Relaxed crystal structures

Tb2Ni2O7 (Fd-3m), relaxed in r2SCAN+U:
{"group": "Fd-3m", "origin": 2, "cell": {"a": 9.847}, "sites": [["Tb", "16d", 0.5, 0.5, 0.5], ["Ni", "16c", 0, 0, 0], ["O", "48f", 0.328, 0.125, 0.125], ["O", "8b", 0.375, 0.375, 0.375]]}

CdNiPtO4 (P4122), relaxed in r2SCAN+U:
{"group": "P4_122", "cell": {"a": 6.219, "c": 8.763}, "sites": [["Ni", "4a", 0, 0.2424, 0], ["Pt", "4b", 0.5, 0.2479, 0], ["Cd", "4c", 0.2471, 0.2471, 0.375], ["O", "8d", 0.9644, 0.2579, 0.2348], ["O", "8d", 0.5348, 0.2539, 0.23]]}

HgNiPtO4 (P4122), relaxed in r2SCAN+U:
{"group": "P4_122", "cell": {"a": 6.247, "c": 8.908}, "sites": [["Ni", "4a", 0, 0.2482, 0], ["Pt", "4b", 0.5, 0.2517, 0], ["Hg", "4c", 0.2357, 0.2357, 0.375], ["O", "8d", 0.9579, 0.2581, 0.2296], ["O", "8d", 0.5344, 0.2553, 0.2266]]}

CdZnNi2Pt2O8 (C2221), relaxed in r2SCAN+U:
{"group": "C222_1", "cell": {"a": 8.626, "b": 8.685, "c": 8.636}, "sites": [["Cd", "4a", 0.2473, 0, 0], ["Zn", "4b", 0, 0.2487, 0.25], ["Ni", "8c", 0.1203, 0.1195, 0.6239], ["Pt", "8c", 0.3727, 0.873, 0.6257], ["O", "8c", 0.1126, 0.1456, 0.8585], ["O", "8c", 0.3938, 0.8584, 0.8568], ["O", "8c", 0.8626, 0.1187, 0.118], ["O", "8c", 0.1347, 0.3888, 0.1106]]}

Zn2Ni2PdPtO8 (P2221), relaxed in r2SCAN+U:
{"group": "P222_1", "cell": {"a": 6.01, "b": 5.985, "c": 8.449}, "sites": [["Ni", "2c", 0, 0.2409, 0.25], ["Ni", "2a", 0.2378, 0, 0], ["Pt", "2d", 0.5, 0.2468, 0.25], ["Pd", "2b", 0.2432, 0.5, 0], ["Zn", "4e", 0.25, 0.2487, 0.6247], ["O", "4e", 0.9833, 0.2572, 0.4927], ["O", "4e", 0.523, 0.2531, 0.4885], ["O", "4e", 0.7436, 0.9814, 0.7427], ["O", "4e", 0.7475, 0.5206, 0.7376]]}

CdZn3Ni4Pd2Pt2O16 (C2), relaxed in r2SCAN+U:
{"group": "C2", "cell": {"a": 8.569, "b": 8.531, "c": 8.539, "beta": 89.34}, "sites": [["Cd", "2a", 0, 0.2438, 0], ["Zn", "2b", 0, 0.7496, 0.5], ["Zn", "4c", 0.2492, 0.0007, 0.7513], ["Ni", "4c", 0.1208, 0.1186, 0.3792], ["Ni", "4c", 0.8806, 0.8773, 0.8724], ["Pt", "4c", 0.3714, 0.8743, 0.3778], ["Pd", "4c", 0.6249, 0.1282, 0.8714], ["O", "4c", 0.1195, 0.1383, 0.6192], ["O", "4c", 0.8817, 0.8632, 0.1169], ["O", "4c", 0.3896, 0.8658, 0.6145], ["O", "4c", 0.6146, 0.1332, 0.1089], ["O", "4c", 0.8534, 0.1116, 0.8541], ["O", "4c", 0.1415, 0.3936, 0.8542], ["O", "4c", 0.1375, 0.8798, 0.3713], ["O", "4c", 0.867, 0.6136, 0.3652]]}

CdZn3Ni4Pd2Pt2O16 (Pmm2), relaxed in r2SCAN+U:
{"group": "Pmm2", "cell": {"a": 6.125, "b": 5.904, "c": 8.643}, "sites": [["Cd", "1a", 0, 0, 0.3948], ["Zn", "1b", 0, 0.5, 0.606], ["Zn", "1c", 0.5, 0, 0.104], ["Zn", "1d", 0.5, 0.5, 0.8957], ["Ni", "2g", 0, 0.2508, -0.0055], ["Ni", "2h", 0.5, 0.2535, 0.5057], ["Pd", "2e", 0.2522, 0, 0.7552], ["Pt", "2f", 0.251, 0.5, 0.2456], ["O", "2g", 0, 0.2816, 0.2319], ["O", "2g", 0, 0.2261, 0.7526], ["O", "2h", 0.5, 0.2272, 0.7531], ["O", "2h", 0.5, 0.272, 0.256], ["O", "2e", 0.2291, 0, 0.9874], ["O", "2f", 0.2317, 0.5, 0.0122], ["O", "2f", 0.2664, 0.5, 0.4816], ["O", "2e", 0.286, 0, 0.5277]]}
